Relaxed structures from a DFT study of these cases:
- a 2-atom Ru cluster on α-cristobalite SiO2(101) with 4.9 NH2 per nm²
- a single Ru adatom on α-cristobalite SiO2(101) with 4.9 NH2 per nm²
- a 3-atom Ru cluster on α-cristobalite SiO2(101) with 4.9 NH2 per nm²
- a 4-atom Ru cluster on α-cristobalite SiO2(101) with 4.9 NH2 per nm²
- a 5-atom Ru cluster on α-cristobalite SiO2(101) with 4.9 NH2 per nm²
- a 6-atom Ru cluster on α-cristobalite SiO2(101) with 4.9 NH2 per nm²

They can include metastable forms and reference structures, such as a clean host or a free molecule. Learned potentials proposed many of the starting structures, and made any amorphous part.

A slab (H24N8O56Ru3Si32, net moment 6 μB), relaxed in PBEsol with the first 40 atoms held:
123
Lattice="12.8567 0 0 -2.0524 12.6918 0 0 0 27.6" pbc="T T F"
H 7.08 2.814 2
H 3.353 5.987 2
H -0.375 9.16 2
H 8.755 12.333 2
H 1.73 0.184 2.474
H 10.859 3.357 2.474
H 7.132 6.53 2.474
H 3.405 9.703 2.474
O 5.86 1.102 3.332
O 2.133 4.275 3.332
O 11.262 7.448 3.332
O 7.535 10.621 3.332
Si 6.589 2.542 3.355
Si 2.862 5.715 3.355
Si -0.866 8.888 3.355
Si 8.264 12.061 3.355
Si 2.254 0.294 3.843
O 9.267 0.518 3.774
Si 11.383 3.467 3.843
O 5.539 3.691 3.774
Si 7.656 6.64 3.843
O 1.812 6.864 3.774
Si 3.929 9.813 3.843
O 10.941 10.037 3.774
O 0 2.816 3.898
O 9.129 5.989 3.898
O 5.402 9.162 3.898
O 1.675 12.335 3.898
Si 5.232 0.017 4.345
O 2.383 1.84 4.29
Si 1.505 3.19 4.345
O 11.512 5.013 4.29
Si 10.634 6.363 4.345
O 7.785 8.186 4.29
Si 6.907 9.536 4.345
O 4.058 11.359 4.29
O 7.806 2.578 4.414
O 4.078 5.75 4.414
O 0.351 8.923 4.414
O 9.48 12.096 4.414
Si 9.108 1.721 4.861
O 10.416 2.676 4.882
Si 5.382 4.891 4.871
O 6.687 5.849 4.881
Si 1.65 8.066 4.854
O 2.96 9.02 4.883
Si 10.78 11.236 4.86
O -0.768 12.195 4.881
O 5.289 0.628 5.846
O 10.674 7.013 5.819
O 1.478 3.811 5.853
O 6.947 10.146 5.854
O 8.908 1.165 6.372
O 5.21 4.33 6.389
O 1.425 7.486 6.351
O 10.57 10.654 6.355
Si 4.679 0.375 7.322
O 9.352 5.313 7.344
Si 10.078 6.765 7.296
Si 6.384 9.872 7.348
O 1.864 11.635 7.34
O 0.165 2.139 7.418
Si 0.944 3.56 7.364
O 5.61 8.447 7.354
O 9.026 7.938 7.645
O 3.64 1.57 7.652
O 5.34 11.055 7.739
O -0.093 4.721 7.84
Si 2.065 7.633 7.835
Si 9.484 1.313 7.885
Si 5.777 4.461 7.913
O 3.527 6.953 7.886
O -0.215 10.147 7.938
Si -1.703 10.79 7.866
O 10.949 0.633 8.006
O 7.268 3.84 8.047
O 11.31 6.854 8.347
O 2.219 9.191 8.281
O -1.552 12.343 8.319
O 5.864 0.411 8.437
Si 12.474 1.007 8.447
O 9.634 2.857 8.371
O 2.188 3.601 8.402
Si 8.796 4.254 8.445
O 5.875 6.002 8.418
Si 5.01 7.377 8.42
Si 1.294 10.52 8.378
O 7.551 9.905 8.473
Si 3.469 2.689 8.828
Si -0.27 5.996 8.842
Si 5.126 12.231 8.836
O 8.466 0.533 8.883
O 4.799 3.624 8.911
O 1.103 6.846 8.876
Si 8.873 9.024 8.863
O 10.171 10.005 8.875
N 9.071 4.948 9.991
N 5.084 8.053 9.991
N 1.418 11.096 10.03
N -0.164 1.551 10.063
H 8.869 5.957 10.1
H 4.601 8.948 10.113
H 1.147 12.089 10.151
N 3.175 1.92 10.328
H 12.158 2.377 10.335
N 8.698 8.243 10.362
H 2.398 11.018 10.351
N 4.799 11.51 10.367
H 2.176 1.821 10.548
H 11.203 5.209 10.524
N -0.681 5.578 10.487
H 5.565 10.942 10.739
H 12.586 0.829 10.78
H 8.72 4.444 10.806
H 4.84 7.436 10.766
H 7.764 8.229 10.774
H -0.04 4.953 10.985
H 3.698 2.226 11.146
H 9.449 8.362 11.069
H 4.506 12.159 11.1
Ru 0.106 9.832 11.326
Ru -0.766 7.579 11.552
Ru -1.432 9.254 12.894

A slab (H24N8O56Ru3Si32, net moment 6 μB), relaxed in rev-vdW-DF2 with the first 40 atoms held:
123
Lattice="12.8567 0 0 -2.0524 12.6918 0 0 0 27.6" pbc="T T F"
H 7.08 2.814 2
H 3.353 5.987 2
H -0.375 9.16 2
H 8.755 12.333 2
H 1.73 0.184 2.474
H 10.859 3.357 2.474
H 7.132 6.53 2.474
H 3.405 9.703 2.474
O 5.86 1.102 3.332
O 2.133 4.275 3.332
O 11.262 7.448 3.332
O 7.535 10.621 3.332
Si 6.589 2.542 3.355
Si 2.862 5.715 3.355
Si -0.866 8.888 3.355
Si 8.264 12.061 3.355
Si 2.254 0.294 3.843
O 9.267 0.518 3.774
Si 11.383 3.467 3.843
O 5.539 3.691 3.774
Si 7.656 6.64 3.843
O 1.812 6.864 3.774
Si 3.929 9.813 3.843
O 10.941 10.037 3.774
O 0 2.816 3.898
O 9.129 5.989 3.898
O 5.402 9.162 3.898
O 1.675 12.335 3.898
Si 5.232 0.017 4.345
O 2.383 1.84 4.29
Si 1.505 3.19 4.345
O 11.512 5.013 4.29
Si 10.634 6.363 4.345
O 7.785 8.186 4.29
Si 6.907 9.536 4.345
O 4.058 11.359 4.29
O 7.806 2.578 4.414
O 4.078 5.75 4.414
O 0.351 8.923 4.414
O 9.48 12.096 4.414
Si 9.106 1.717 4.866
O 10.417 2.675 4.893
Si 5.38 4.888 4.874
O 6.688 5.849 4.892
Si 1.649 8.063 4.86
O 2.961 9.02 4.893
Si 10.779 11.234 4.866
O -0.766 12.194 4.892
O 5.287 0.646 5.844
O 10.674 7.016 5.825
O 1.492 3.82 5.853
O 6.948 10.16 5.851
O 8.889 1.135 6.366
O 5.195 4.303 6.383
O 1.417 7.465 6.351
O 10.561 10.638 6.359
Si 4.682 0.375 7.322
O 9.365 5.295 7.345
Si 10.082 6.756 7.308
O 5.628 8.432 7.343
Si 6.382 9.873 7.345
O 1.889 11.616 7.319
O 0.182 2.112 7.392
Si 0.945 3.549 7.359
O 3.62 1.548 7.678
O 9.019 7.92 7.673
O 5.317 11.039 7.744
O -0.112 4.701 7.823
Si 2.082 7.599 7.829
O 10.968 0.578 7.948
Si 9.5 1.271 7.869
Si 5.796 4.427 7.896
O 3.548 6.914 7.855
O -0.196 10.107 7.907
Si -1.685 10.763 7.863
O 7.283 3.782 7.996
O 9.671 2.821 8.345
O 2.246 9.162 8.274
O -1.517 12.321 8.318
O 5.869 0.418 8.44
Si 12.484 0.976 8.42
O 2.18 3.597 8.416
Si 8.807 4.207 8.423
O 5.92 5.976 8.387
O 11.314 6.84 8.368
Si 5.033 7.342 8.397
Si 1.314 10.493 8.352
O 7.557 9.92 8.467
Si 3.467 2.688 8.845
Si -0.263 5.97 8.845
Si 5.125 12.223 8.845
O 8.487 0.504 8.886
O 4.812 3.611 8.909
O 1.119 6.814 8.875
Si 8.87 9.03 8.877
O 10.192 9.985 8.886
N -0.211 1.539 10.039
N 9.039 4.872 9.99
N 5.089 8 9.981
N 1.403 11.072 10.007
H 8.823 5.869 10.127
H 4.571 8.87 10.127
H 1.112 12.055 10.127
H 12.086 2.353 10.296
N 3.202 1.95 10.368
N 8.67 8.282 10.391
H 2.372 11.006 10.355
N 4.793 11.511 10.382
N -0.627 5.524 10.497
H 2.22 1.844 10.637
H 11.279 5.124 10.572
H 4.885 7.361 10.748
H 12.552 0.824 10.764
H 8.701 4.338 10.79
H 7.734 8.253 10.793
H 5.549 10.932 10.757
H 0.051 4.914 10.962
H 9.409 8.383 11.102
H 4.499 12.159 11.114
H 3.769 2.237 11.161
Ru 0.094 9.802 11.374
Ru -0.728 7.521 11.656
Ru -1.369 9.206 13.033

A slab (H24N8O56Ru4Si32, net moment 4 μB), relaxed in r2SCAN+rVV10 with the first 40 atoms held:
124
Lattice="12.8567 0 0 -2.0524 12.6918 0 0 0 27.6" pbc="T T F"
H 7.08 2.814 2
H 3.353 5.987 2
H -0.375 9.16 2
H 8.755 12.333 2
H 1.73 0.184 2.474
H 10.859 3.357 2.474
H 7.132 6.53 2.474
H 3.405 9.703 2.474
O 5.86 1.102 3.332
O 2.133 4.275 3.332
O 11.262 7.448 3.332
O 7.535 10.621 3.332
Si 6.589 2.542 3.355
Si 2.862 5.715 3.355
Si -0.866 8.888 3.355
Si 8.264 12.061 3.355
Si 2.254 0.294 3.843
O 9.267 0.518 3.774
Si 11.383 3.467 3.843
O 5.539 3.691 3.774
Si 7.656 6.64 3.843
O 1.812 6.864 3.774
Si 3.929 9.813 3.843
O 10.941 10.037 3.774
O 0 2.816 3.898
O 9.129 5.989 3.898
O 5.402 9.162 3.898
O 1.675 12.335 3.898
Si 5.232 0.017 4.345
O 2.383 1.84 4.29
Si 1.505 3.19 4.345
O 11.512 5.013 4.29
Si 10.634 6.363 4.345
O 7.785 8.186 4.29
Si 6.907 9.536 4.345
O 4.058 11.359 4.29
O 7.806 2.578 4.414
O 4.078 5.75 4.414
O 0.351 8.923 4.414
O 9.48 12.096 4.414
Si 9.102 1.722 4.844
Si 5.378 4.896 4.846
O 10.411 2.669 4.869
O 6.683 5.848 4.868
Si 1.648 8.064 4.851
O 2.955 9.017 4.867
Si 10.78 11.238 4.859
O -0.772 12.194 4.867
O 5.266 0.656 5.826
O 1.536 3.797 5.846
O 10.687 7.007 5.822
O 6.943 10.157 5.834
O 8.852 1.147 6.331
O 5.168 4.32 6.338
O 1.431 7.472 6.336
O 10.603 10.672 6.366
Si 4.703 0.343 7.301
Si 0.972 3.521 7.332
O 9.39 5.282 7.295
Si 10.111 6.729 7.3
O 5.558 8.493 7.33
Si 6.366 9.893 7.316
O 1.932 11.588 7.287
O 0.227 2.09 7.35
O 3.65 1.5 7.716
O -0.067 4.686 7.739
O 9.054 7.888 7.679
O 5.368 11.091 7.718
O 10.958 0.636 7.827
Si 9.497 1.308 7.801
Si 5.793 4.492 7.82
Si 2.03 7.624 7.831
O 7.273 3.865 7.866
O 3.5 6.96 7.911
Si -1.695 10.809 7.881
O -0.213 10.187 8.022
O 9.666 2.855 8.246
Si 8.774 4.203 8.349
O 5.904 6.035 8.282
O 2.174 9.174 8.268
O 5.896 0.39 8.383
Si 12.434 1.019 8.383
O 2.183 3.562 8.414
O 11.317 6.786 8.378
Si 5.003 7.379 8.368
O 7.567 9.896 8.395
Si 1.322 10.553 8.379
O -1.6 12.35 8.369
O 8.531 0.515 8.84
Si 3.498 2.698 8.784
O 4.793 3.683 8.808
Si -0.263 5.883 8.813
Si 8.87 9.032 8.821
Si 5.146 12.245 8.834
O 1.04 6.851 8.851
O 10.183 9.983 8.872
N 8.916 4.894 9.945
N 1.426 11.284 9.921
N 12.419 1.659 9.969
H 8.599 5.867 10.008
N 5.155 7.984 9.958
H 11.599 2.196 10.232
H 9.901 4.9 10.239
H 4.633 8.825 10.177
N -0.615 5.161 10.32
N 8.616 8.32 10.345
H 2.36 11.373 10.31
N 3.482 2.07 10.389
N 4.904 11.521 10.36
H 3.436 1.056 10.457
H -0.146 4.286 10.518
H 7.651 8.245 10.645
H 0.808 10.93 10.638
H 12.616 1.002 10.711
H 5.043 7.312 10.706
H 5.61 10.882 10.701
Ru 5.693 2.711 11.022
Ru 7.943 1.302 11.093
H 2.83 2.469 11.052
H 9.216 8.56 11.118
H 4.548 12.105 11.138
H -0.618 5.736 11.15
Ru 7.852 3.581 11.306
Ru 6.588 1.756 12.866

A slab (H24N8O56Ru4Si32), relaxed in r2SCAN+rVV10 with the first 40 atoms held:
124
Lattice="12.8567 0 0 -2.0524 12.6918 0 0 0 27.6" pbc="T T F"
H 7.08 2.814 2
H 3.353 5.987 2
H -0.375 9.16 2
H 8.755 12.333 2
H 1.73 0.184 2.474
H 10.859 3.357 2.474
H 7.132 6.53 2.474
H 3.405 9.703 2.474
O 5.86 1.102 3.332
O 2.133 4.275 3.332
O 11.262 7.448 3.332
O 7.535 10.621 3.332
Si 6.589 2.542 3.355
Si 2.862 5.715 3.355
Si -0.866 8.888 3.355
Si 8.264 12.061 3.355
Si 2.254 0.294 3.843
O 9.267 0.518 3.774
Si 11.383 3.467 3.843
O 5.539 3.691 3.774
Si 7.656 6.64 3.843
O 1.812 6.864 3.774
Si 3.929 9.813 3.843
O 10.941 10.037 3.774
O 0 2.816 3.898
O 9.129 5.989 3.898
O 5.402 9.162 3.898
O 1.675 12.335 3.898
Si 5.232 0.017 4.345
O 2.383 1.84 4.29
Si 1.505 3.19 4.345
O 11.512 5.013 4.29
Si 10.634 6.363 4.345
O 7.785 8.186 4.29
Si 6.907 9.536 4.345
O 4.058 11.359 4.29
O 7.806 2.578 4.414
O 4.078 5.75 4.414
O 0.351 8.923 4.414
O 9.48 12.096 4.414
Si 9.102 1.722 4.843
Si 1.647 8.065 4.849
Si 10.778 11.236 4.844
O 10.41 2.669 4.867
Si 5.377 4.892 4.852
O 6.68 5.847 4.865
O 2.953 9.018 4.866
O -0.775 12.193 4.864
O 5.287 0.644 5.834
O 1.558 3.809 5.838
O 10.649 6.992 5.83
O 6.941 10.154 5.837
O 8.871 1.154 6.335
O 5.183 4.316 6.349
O 1.424 7.499 6.345
O 10.575 10.631 6.321
Si 4.666 0.363 7.29
O 0.105 2.158 7.259
Si 0.929 3.554 7.299
O 9.295 5.324 7.336
Si 10.073 6.747 7.316
O 5.584 8.464 7.317
Si 6.367 9.88 7.319
O 1.859 11.622 7.258
O 3.612 1.527 7.658
O -0.065 4.762 7.668
O 9.05 7.928 7.709
O 5.332 11.062 7.706
Si 9.42 1.315 7.841
Si 2.022 7.628 7.841
Si -1.711 10.832 7.821
Si 5.736 4.461 7.863
O 3.494 6.981 7.901
O -0.231 10.192 7.935
O 10.884 0.636 7.958
O 7.211 3.821 7.997
O -1.576 12.419 8.134
Si 12.408 1.038 8.282
O 9.578 2.855 8.306
O 5.846 6.005 8.331
O 2.148 9.183 8.3
Si 1.287 10.547 8.323
O 5.82 0.355 8.426
O 2.084 3.463 8.434
Si 8.732 4.243 8.402
O 11.292 6.758 8.373
Si 4.998 7.383 8.371
O 7.543 9.908 8.419
O 8.415 0.546 8.838
Si 3.446 2.658 8.816
O 4.715 3.664 8.836
Si -0.266 5.899 8.819
O 10.159 10.069 8.824
Si 5.104 12.216 8.814
O 1.049 6.848 8.865
Si 8.878 9.081 8.852
N 12.472 1.665 9.921
N 5.134 8.043 9.937
N 1.434 11.208 9.938
N 8.956 4.894 9.958
H 1.601 12.217 9.969
H 0.251 2.45 10.064
H 8.852 5.895 10.099
H 4.75 8.969 10.089
H 11.558 2.006 10.212
N 3.365 1.915 10.343
N -0.481 5.181 10.344
N 4.849 11.493 10.347
N 8.733 8.414 10.404
H 2.212 10.781 10.438
H 11.41 5.029 10.61
H 2.529 1.446 10.684
H 4.915 7.448 10.722
H 8.609 4.391 10.761
H 7.792 8.303 10.758
H 5.679 11.08 10.758
H 4.424 12.092 11.044
H 3.857 2.341 11.113
H 0.042 5.559 11.12
H 9.347 8.8 11.118
Ru 0.062 0.001 11.346
Ru -0.383 11.093 11.257
Ru -1.353 9.982 12.918
Ru 9.908 11.58 13.017

A slab (H24N8O56Ru4Si32, net moment 4 μB), relaxed in r2SCAN+rVV10 with the first 40 atoms held:
124
Lattice="12.8567 0 0 -2.0524 12.6918 0 0 0 27.6" pbc="T T F"
H 7.08 2.814 2
H 3.353 5.987 2
H -0.375 9.16 2
H 8.755 12.333 2
H 1.73 0.184 2.474
H 10.859 3.357 2.474
H 7.132 6.53 2.474
H 3.405 9.703 2.474
O 5.86 1.102 3.332
O 2.133 4.275 3.332
O 11.262 7.448 3.332
O 7.535 10.621 3.332
Si 6.589 2.542 3.355
Si 2.862 5.715 3.355
Si -0.866 8.888 3.355
Si 8.264 12.061 3.355
Si 2.254 0.294 3.843
O 9.267 0.518 3.774
Si 11.383 3.467 3.843
O 5.539 3.691 3.774
Si 7.656 6.64 3.843
O 1.812 6.864 3.774
Si 3.929 9.813 3.843
O 10.941 10.037 3.774
O 0 2.816 3.898
O 9.129 5.989 3.898
O 5.402 9.162 3.898
O 1.675 12.335 3.898
Si 5.232 0.017 4.345
O 2.383 1.84 4.29
Si 1.505 3.19 4.345
O 11.512 5.013 4.29
Si 10.634 6.363 4.345
O 7.785 8.186 4.29
Si 6.907 9.536 4.345
O 4.058 11.359 4.29
O 7.806 2.578 4.414
O 4.078 5.75 4.414
O 0.351 8.923 4.414
O 9.48 12.096 4.414
Si 5.376 4.895 4.84
Si 1.65 8.065 4.843
Si 10.779 11.239 4.847
Si 9.104 1.719 4.854
O 10.408 2.674 4.866
O 6.682 5.846 4.866
O 2.952 9.021 4.865
O -0.775 12.195 4.865
O 5.221 0.639 5.843
O 1.528 3.829 5.824
O 10.671 6.989 5.836
O 6.962 10.162 5.83
O 5.163 4.309 6.326
O 1.461 7.457 6.325
O 10.59 10.654 6.339
O 8.919 1.149 6.355
Si 4.701 0.366 7.348
O 0.255 2.104 7.335
Si 0.99 3.542 7.311
O 9.405 5.246 7.319
Si 10.116 6.694 7.32
O 5.65 8.44 7.303
Si 6.378 9.882 7.305
O 1.864 11.648 7.377
O -0.058 4.691 7.741
O 9.058 7.836 7.745
O 5.329 11.046 7.676
O 3.674 1.52 7.834
O 7.3 3.777 7.793
Si 5.837 4.448 7.787
Si 2.098 7.619 7.802
Si -1.663 10.777 7.835
O 11.012 0.628 7.91
Si 9.528 1.259 7.852
O 3.569 6.966 7.856
O -0.191 10.123 7.919
O 5.989 5.998 8.229
O 2.232 9.17 8.215
O 2.228 3.615 8.34
Si 5.069 7.323 8.332
O -1.534 12.321 8.308
O 5.947 0.394 8.374
Si 12.525 1.006 8.372
O 9.641 2.798 8.35
Si 8.775 4.167 8.352
O 11.322 6.755 8.398
O 7.585 9.927 8.387
Si 1.324 10.499 8.382
Si 3.523 2.793 8.826
O 4.885 3.655 8.816
Si -0.238 5.888 8.815
O 1.08 6.849 8.801
Si 8.872 9.041 8.811
O 10.189 9.987 8.825
Si 5.177 12.198 8.815
O 8.562 0.432 8.853
N -0.149 1.64 9.947
N 8.812 4.834 9.922
N 5.217 7.933 9.958
N 1.515 10.992 10.004
H 12.319 2.558 10.127
H 8.247 5.665 10.063
H 4.948 8.915 10.06
H 6.193 7.867 10.267
N 8.53 8.359 10.345
N 4.94 11.492 10.343
H 0.945 11.754 10.343
N -0.428 5.393 10.428
N 3.27 2.443 10.5
H 3.979 11.33 10.62
H 12.504 1.033 10.729
H 2.317 2.168 10.728
H 8.646 4.199 10.691
H 9.246 7.75 10.722
H 1.53 10.24 10.686
H 0.199 4.75 10.916
H 11.529 5.477 10.879
H 3.928 1.819 10.954
H 8.258 9.009 11.071
H 5.495 11.802 11.126
Ru 1.664 6.554 11.18
Ru 3.945 6.83 11.366
Ru 3.496 4.565 11.466
Ru 2.322 5.577 13.104

A slab (H24N8O56Ru4Si32), relaxed in r2SCAN+rVV10 with the first 40 atoms held:
124
Lattice="12.8567 0 0 -2.0524 12.6918 0 0 0 27.6" pbc="T T F"
H 7.08 2.814 2
H 3.353 5.987 2
H -0.375 9.16 2
H 8.755 12.333 2
H 1.73 0.184 2.474
H 10.859 3.357 2.474
H 7.132 6.53 2.474
H 3.405 9.703 2.474
O 5.86 1.102 3.332
O 2.133 4.275 3.332
O 11.262 7.448 3.332
O 7.535 10.621 3.332
Si 6.589 2.542 3.355
Si 2.862 5.715 3.355
Si -0.866 8.888 3.355
Si 8.264 12.061 3.355
Si 2.254 0.294 3.843
O 9.267 0.518 3.774
Si 11.383 3.467 3.843
O 5.539 3.691 3.774
Si 7.656 6.64 3.843
O 1.812 6.864 3.774
Si 3.929 9.813 3.843
O 10.941 10.037 3.774
O 0 2.816 3.898
O 9.129 5.989 3.898
O 5.402 9.162 3.898
O 1.675 12.335 3.898
Si 5.232 0.017 4.345
O 2.383 1.84 4.29
Si 1.505 3.19 4.345
O 11.512 5.013 4.29
Si 10.634 6.363 4.345
O 7.785 8.186 4.29
Si 6.907 9.536 4.345
O 4.058 11.359 4.29
O 7.806 2.578 4.414
O 4.078 5.75 4.414
O 0.351 8.923 4.414
O 9.48 12.096 4.414
Si 9.106 1.72 4.849
Si 1.65 8.068 4.838
Si 10.782 11.237 4.846
O 10.407 2.677 4.865
Si 5.375 4.893 4.85
O 6.681 5.845 4.868
O 2.955 9.02 4.866
O -0.775 12.198 4.862
O 5.297 0.639 5.831
O 1.474 3.813 5.848
O 10.628 7.012 5.818
O 6.952 10.159 5.839
O 8.926 1.136 6.342
O 5.157 4.321 6.346
O 1.453 7.466 6.32
O 10.62 10.611 6.318
Si 4.726 0.332 7.305
O 9.421 5.216 7.309
Si 10.125 6.671 7.306
O 5.742 8.381 7.322
Si 6.428 9.844 7.329
O 1.958 11.575 7.286
O 0.233 2.097 7.388
Si 0.997 3.517 7.368
O 3.665 1.477 7.692
Si 9.543 1.236 7.835
O 7.288 3.767 7.804
Si 5.801 4.393 7.825
O 3.618 6.932 7.772
Si 2.147 7.591 7.771
O 9.052 7.772 7.803
Si -1.619 10.748 7.81
O 5.352 10.96 7.777
O 11.016 0.594 7.909
O -0.028 4.639 7.932
O -0.133 10.116 7.881
O 2.291 9.137 8.227
O -1.485 12.301 8.217
O 9.659 2.779 8.331
Si 8.779 4.135 8.33
O 11.397 6.751 8.283
Si 5.091 7.307 8.342
Si 1.376 10.467 8.321
O 5.935 0.372 8.384
Si 12.535 0.947 8.388
O 2.273 3.548 8.357
O 5.936 5.922 8.366
O 7.634 9.907 8.404
O 8.544 0.434 8.821
Si 3.529 2.639 8.821
O 4.875 3.551 8.849
Si -0.171 5.975 8.847
O 1.221 6.782 8.807
Si 8.926 9.025 8.825
O 10.229 9.948 8.768
Si 5.171 12.188 8.82
N 8.805 4.774 9.924
N 5.136 7.976 9.916
N -0.121 1.418 10.012
H 4.651 8.86 10.031
N 1.562 11.05 9.956
H 1.274 12.022 10.092
H 8.025 5.376 10.155
H 2.544 10.991 10.242
N 3.293 1.943 10.351
H 12.193 2.188 10.378
N 8.597 8.392 10.424
N 4.829 11.535 10.368
N -0.476 5.777 10.539
H 8.799 7.393 10.469
H 2.336 1.731 10.61
H 12.732 0.634 10.669
H 8.909 4.096 10.667
H 4.873 7.368 10.68
H 7.623 8.517 10.698
H 11.464 5.417 10.787
H 5.574 10.995 10.793
H 3.818 2.275 11.145
H 0.234 5.331 11.109
H 4.493 12.193 11.06
Ru -0.738 8.019 11.214
Ru 0.251 10.033 11.432
Ru 10.174 8.959 11.858
Ru -1.675 10.92 12.194

A slab (H24N8O56Ru4Si32, net moment 2 μB), relaxed in r2SCAN+rVV10 with the first 40 atoms held:
124
Lattice="12.8567 0 0 -2.0524 12.6918 0 0 0 27.6" pbc="T T F"
H 7.08 2.814 2
H 3.353 5.987 2
H -0.375 9.16 2
H 8.755 12.333 2
H 1.73 0.184 2.474
H 10.859 3.357 2.474
H 7.132 6.53 2.474
H 3.405 9.703 2.474
O 5.86 1.102 3.332
O 2.133 4.275 3.332
O 11.262 7.448 3.332
O 7.535 10.621 3.332
Si 6.589 2.542 3.355
Si 2.862 5.715 3.355
Si -0.866 8.888 3.355
Si 8.264 12.061 3.355
Si 2.254 0.294 3.843
O 9.267 0.518 3.774
Si 11.383 3.467 3.843
O 5.539 3.691 3.774
Si 7.656 6.64 3.843
O 1.812 6.864 3.774
Si 3.929 9.813 3.843
O 10.941 10.037 3.774
O 0 2.816 3.898
O 9.129 5.989 3.898
O 5.402 9.162 3.898
O 1.675 12.335 3.898
Si 5.232 0.017 4.345
O 2.383 1.84 4.29
Si 1.505 3.19 4.345
O 11.512 5.013 4.29
Si 10.634 6.363 4.345
O 7.785 8.186 4.29
Si 6.907 9.536 4.345
O 4.058 11.359 4.29
O 7.806 2.578 4.414
O 4.078 5.75 4.414
O 0.351 8.923 4.414
O 9.48 12.096 4.414
Si 9.101 1.717 4.846
Si 1.648 8.067 4.846
Si 10.782 11.244 4.834
O 10.405 2.673 4.867
Si 5.379 4.891 4.858
O 6.681 5.848 4.864
O 2.955 9.016 4.865
O -0.773 12.196 4.865
O 5.284 0.65 5.826
O 1.541 3.815 5.833
O 10.625 6.991 5.84
O 6.948 10.135 5.849
O 8.882 1.107 6.323
O 1.408 7.497 6.332
O 10.586 10.659 6.319
O 5.223 4.315 6.362
Si 4.726 0.35 7.306
O 0.146 2.131 7.284
Si 0.962 3.526 7.309
Si 10.116 6.688 7.337
O 5.69 8.38 7.341
Si 6.393 9.829 7.334
O 1.977 11.583 7.302
O 9.349 5.265 7.359
O 3.656 1.492 7.694
O -0.061 4.69 7.737
O 5.324 10.968 7.742
Si 9.494 1.215 7.813
O 3.545 6.963 7.774
Si 2.068 7.602 7.805
O -0.17 10.19 7.847
Si -1.63 10.86 7.786
O 10.974 0.568 7.862
Si 5.788 4.423 7.878
O 9.1 7.843 7.853
O 7.268 3.787 8.014
O -1.473 12.408 8.216
Si 12.47 1.01 8.319
O 9.634 2.761 8.272
O 2.205 9.148 8.28
Si 1.334 10.505 8.337
O 5.947 0.412 8.367
O 2.166 3.505 8.383
Si 8.803 4.148 8.397
O 5.89 5.962 8.374
O 11.344 6.696 8.374
Si 5.008 7.324 8.37
O 7.6 9.896 8.415
O 8.521 0.422 8.832
Si 3.474 2.653 8.819
O 4.792 3.596 8.849
Si -0.2 5.887 8.83
O 1.149 6.751 8.813
Si 8.955 9.121 8.832
O 10.187 10.158 8.794
Si 5.144 12.17 8.813
N 12.585 1.584 9.928
N 1.405 11.182 9.946
N 9.1 4.733 9.973
N 4.964 7.958 9.957
H 1.092 12.155 10.009
H 11.909 2.286 10.2
H 9.163 5.724 10.153
H 4.103 8.435 10.218
H 2.374 11.172 10.286
N 4.774 11.459 10.316
N 3.222 1.965 10.355
N -0.482 5.18 10.407
H 11.444 4.755 10.452
N 9.015 8.636 10.494
H 5.196 10.56 10.514
H 12.611 0.865 10.642
H 2.264 1.917 10.677
H 0.213 4.487 10.678
H 5.155 7.284 10.688
H 8.742 4.25 10.783
H 8.496 7.817 10.779
Ru 11.377 8.643 10.925
H 3.847 2.183 11.114
H 8.803 9.371 11.163
H 4.749 12.023 11.153
Ru 0.356 9.885 11.369
Ru -0.455 6.852 11.794
Ru 1.333 8.108 12.315
